Relaxed surfaces of Ag2HgSnTeSe3 (Cm)

Miller indices refer to the conventional cell with roughly a = 8.9 Å, b = 8.8 Å, c = 7.6 Å, beta = 125.1°. A slab's termination, or an adsorbate's site, needn't be the most stable one. Unless it was free, the lattice is the bulk crystal's, which may come from another functional.

A (010) slab with Ag2HgSeSnTe beyond the crystal's formula (Ag12Hg6Se16Sn6Te6), relaxed in r2SCAN+rVV10:
46
Lattice="8.7073 0 0 0.2041 12.4234 0 0 0 27.5914" pbc="T T F"
Se 6.602 10.601 7.356
Ag 8.2 12.297 8.246
Ag 5.081 0.014 8.403
Te 4.507 7.542 9.203
Sn 2.475 4.092 9.299
Se 8.765 7.758 9.25
Te 0.556 1.785 9.514
Se 4.382 2.113 9.52
Sn 6.695 9.255 9.539
Hg 6.828 2.834 10.063
Hg 2.278 8.899 10.1
Ag 4.273 0.147 11.295
Ag 0.183 6.313 11.423
Se 6.58 10.897 11.52
Ag 8.504 0.014 11.565
Ag 4.302 6.297 11.667
Se 2.316 11.003 11.696
Se 2.222 4.71 11.806
Se 6.617 4.882 11.795
Te 4.56 1.418 13.796
Se 8.56 1.548 13.796
Hg 2.183 2.871 13.796
Sn 6.647 3.294 13.796
Te 0.234 7.799 13.796
Se 4.432 7.913 13.796
Hg 6.685 9.422 13.796
Sn 2.422 9.5 13.796
Se 2.222 4.71 15.786
Se 6.617 4.882 15.796
Ag 4.302 6.297 15.924
Se 2.316 11.003 15.896
Ag 8.504 0.014 16.026
Se 6.58 10.897 16.071
Ag 0.183 6.313 16.168
Ag 4.273 0.147 16.297
Hg 6.828 2.834 17.528
Hg 2.278 8.899 17.491
Te 0.556 1.785 18.078
Se 4.382 2.113 18.071
Sn 6.695 9.255 18.052
Sn 2.475 4.092 18.293
Se 8.765 7.758 18.341
Te 4.507 7.542 18.388
Ag 5.081 0.014 19.188
Ag 8.2 12.297 19.346
Se 6.602 10.601 20.235

A (010) slab with Se2 beyond the crystal's formula (Ag6Hg3Se11Sn3Te3), relaxed in r2SCAN+rVV10:
26
Lattice="7.5274 0 0 -2.6094 7.1854 0 0 0 27.3571" pbc="T T F"
Se 2.195 0.787 7.583
Se 3.663 4.478 7.726
Ag -2.209 6.333 8.212
Se 6.144 1.129 9.055
Te 1.578 4.503 9.227
Sn 3.773 0.118 9.361
Hg 5.305 3.49 9.617
Ag 0.086 0.495 11.103
Se 2.669 0.981 11.536
Ag 2.759 3.632 11.606
Se 5.123 4.952 11.755
Hg 3.969 0.073 13.679
Te 6.601 1.084 13.679
Sn -1.097 3.838 13.679
Se 1.37 4.553 13.679
Se 5.123 4.952 15.602
Se 2.669 0.981 15.821
Ag 2.759 3.632 15.751
Ag 0.086 0.495 16.254
Hg 5.305 3.49 17.74
Sn 3.773 0.118 17.997
Te 1.578 4.503 18.13
Se 6.144 1.129 18.302
Ag -2.209 6.333 19.145
Se 3.663 4.478 19.631
Se 2.195 0.787 19.774

A (010) slab with Ag2Se2 beyond the crystal's formula (Ag8Hg3Se11Sn3Te3), relaxed in r2SCAN+rVV10:
28
Lattice="7.5274 0 0 -2.6094 7.1854 0 0 0 27.5914" pbc="T T F"
Se 2.283 1.127 7.145
Se 4.871 4.375 7.48
Ag -2.206 6.824 7.855
Ag 2.576 3.405 8.209
Hg 3.502 0.412 9.256
Sn 6.156 3.714 9.542
Te 6.267 0.915 9.594
Se 0.948 4.786 9.576
Ag 2.33 3.539 11.407
Se 4.824 4.453 11.629
Se 2.394 0.939 11.745
Ag 4.904 7.059 11.844
Sn 3.736 0.167 13.796
Se 6.169 0.987 13.796
Hg -1.302 3.746 13.796
Te 1.347 4.576 13.796
Ag 4.904 7.059 15.747
Se 2.394 0.939 15.846
Se 4.824 4.453 15.963
Ag 2.33 3.539 16.184
Te 6.267 0.915 17.997
Sn 6.156 3.714 18.05
Se 0.948 4.786 18.015
Hg 3.502 0.412 18.336
Ag 2.576 3.405 19.382
Ag -2.206 6.824 19.736
Se 4.871 4.375 20.111
Se 2.283 1.127 20.446

A (010) slab with HgSeSnTe beyond the crystal's formula (Ag6Hg4Se10Sn4Te4), relaxed in r2SCAN+rVV10:
28
Lattice="7.5274 0 0 -2.6094 7.1854 0 0 0 27.1997" pbc="T T F"
Te 1.362 4.646 6.877
Sn 3.647 0.299 7.08
Se 6.188 0.903 7.086
Hg -0.898 3.388 7.753
Ag 4.871 7.091 9.118
Se 2.388 0.943 9.289
Ag 2.251 3.567 9.258
Se 4.815 4.486 9.428
Hg 3.746 0.181 11.447
Se 1.044 4.626 11.374
Te 6.393 1.011 11.464
Sn 6.148 3.79 11.512
Ag 2.351 3.575 13.373
Se 2.355 0.962 13.639
Se 4.814 4.554 13.561
Ag 4.81 7.168 13.827
Sn 3.689 0.197 15.688
Te 1.325 4.604 15.736
Se 6.112 1.033 15.825
Hg -1.322 3.774 15.752
Se 2.356 0.893 17.772
Se 4.847 4.536 17.911
Ag 4.71 7.159 17.941
Ag 2.412 3.499 18.082
Hg 1.561 6.981 19.447
Sn 6.106 3.892 20.12
Se 1.12 4.495 20.113
Te 6.43 1.053 20.323

A (010) slab with HgSe3SnTe beyond the crystal's formula (Ag4Hg3Se9Sn3Te3), relaxed in r2SCAN+rVV10:
22
Lattice="7.5274 0 0 -2.6094 7.1854 0 0 0 27.0422" pbc="T T F"
Se 4.746 5.762 7.662
Se 1.018 4.39 8.948
Te 6.497 0.665 8.976
Sn 5.985 4.016 9.151
Hg 1.469 6.801 9.797
Ag 2.34 3.593 11.034
Se 2.399 0.887 11.435
Se 4.864 4.392 11.447
Ag 4.814 7.024 11.475
Sn 3.669 0.091 13.521
Se 6.139 0.848 13.521
Hg -1.192 3.56 13.521
Te 1.395 4.503 13.521
Se 2.399 0.887 15.607
Se 4.864 4.392 15.595
Ag 4.814 7.024 15.568
Ag 2.34 3.593 16.008
Hg 1.469 6.801 17.245
Sn 5.985 4.016 17.891
Te 6.497 0.665 18.066
Se 1.018 4.39 18.094
Se 4.746 5.762 19.38

A (010) slab with Ag2Hg5SeSnTe beyond the crystal's formula (Ag12Hg10Se16Sn6Te6), relaxed in r2SCAN+rVV10:
50
Lattice="8.7073 0 0 0.2041 12.4234 0 0 0 31.4662" pbc="T T F"
Se 6.755 10.917 9.27
Hg 7.067 5.6 10.017
Hg 2.5 11.736 10.016
Ag 8.185 0.146 10.189
Ag 5.047 0.234 10.261
Te 4.554 7.896 11.099
Sn 2.325 4.358 11.188
Se 0.138 8.108 11.244
Se 4.269 2.38 11.306
Sn 6.756 9.586 11.461
Te 0.378 2.169 11.611
Hg 6.622 3.317 11.857
Hg 2.372 9.37 11.941
Ag 4.298 0.547 13.19
Ag 0.138 6.566 13.375
Se 6.533 11.214 13.445
Ag 8.494 0.242 13.59
Ag 4.276 6.692 13.566
Se 2.247 5.041 13.697
Se 2.341 11.371 13.678
Se 6.557 5.227 13.761
Te 4.531 1.749 15.733
Se 8.556 1.898 15.733
Hg 2.16 3.254 15.733
Sn 6.623 3.61 15.733
Te 0.208 8.114 15.733
Se 4.397 8.241 15.733
Hg 6.655 9.728 15.733
Sn 2.389 9.821 15.733
Se 6.557 5.227 17.706
Se 2.247 5.041 17.769
Se 2.341 11.371 17.788
Ag 8.494 0.242 17.876
Ag 4.276 6.692 17.9
Se 6.533 11.214 18.021
Ag 0.138 6.566 18.091
Ag 4.298 0.547 18.276
Hg 2.372 9.37 19.525
Hg 6.622 3.317 19.609
Te 0.378 2.169 19.855
Sn 6.756 9.586 20.005
Se 4.269 2.38 20.16
Se 0.138 8.108 20.222
Sn 2.325 4.358 20.278
Te 4.554 7.896 20.367
Ag 5.047 0.234 21.205
Ag 8.185 0.146 21.277
Hg 7.067 5.6 21.45
Hg 2.5 11.736 21.45
Se 6.755 10.917 22.197

A (010) slab with Ag8Se6Sn2Te2 beyond the crystal's formula (Ag16Hg4Se18Sn6Te6), relaxed in r2SCAN+rVV10:
50
Lattice="8.7073 0 0 0.2041 12.4234 0 0 0 27.5914" pbc="T T F"
Se 2.056 4.355 7.226
Se 6.56 10.56 7.322
Ag 3.69 6.033 8.039
Ag 8.07 12.336 8.297
Ag 5.174 12.344 8.438
Ag 0.799 6.121 8.458
Se 4.525 2.098 9.517
Te 8.319 2.174 9.501
Sn 2.198 3.075 9.482
Sn 6.946 9.405 9.546
Se 0.488 8.244 9.68
Te 4.931 7.453 9.845
Hg 3.139 9.343 10.419
Ag 4.335 0.233 11.338
Ag 8.681 6.199 11.395
Ag 8.312 0.274 11.457
Se 2.154 4.669 11.564
Se 6.563 10.917 11.586
Se 6.601 4.667 11.694
Se 2.192 11.279 11.752
Ag 4.371 5.842 12.308
Te 4.622 1.516 13.796
Se 8.729 1.546 13.796
Hg 2.283 3.066 13.796
Sn 6.811 3.291 13.796
Te 0.17 7.709 13.796
Se 4.224 8.087 13.796
Hg 6.636 9.326 13.796
Sn 2.166 9.648 13.796
Ag 4.371 5.842 15.283
Se 2.192 11.279 15.839
Se 6.601 4.667 15.897
Se 2.154 4.669 16.028
Se 6.563 10.917 16.006
Ag 8.312 0.274 16.134
Ag 8.681 6.199 16.197
Ag 4.335 0.233 16.254
Hg 3.139 9.343 17.173
Te 4.931 7.453 17.746
Se 0.488 8.244 17.911
Sn 6.946 9.405 18.046
Se 4.525 2.098 18.075
Te 8.319 2.174 18.09
Sn 2.198 3.075 18.109
Ag 0.799 6.121 19.133
Ag 5.174 12.344 19.154
Ag 8.07 12.336 19.294
Ag 3.69 6.033 19.553
Se 6.56 10.56 20.269
Se 2.056 4.355 20.365
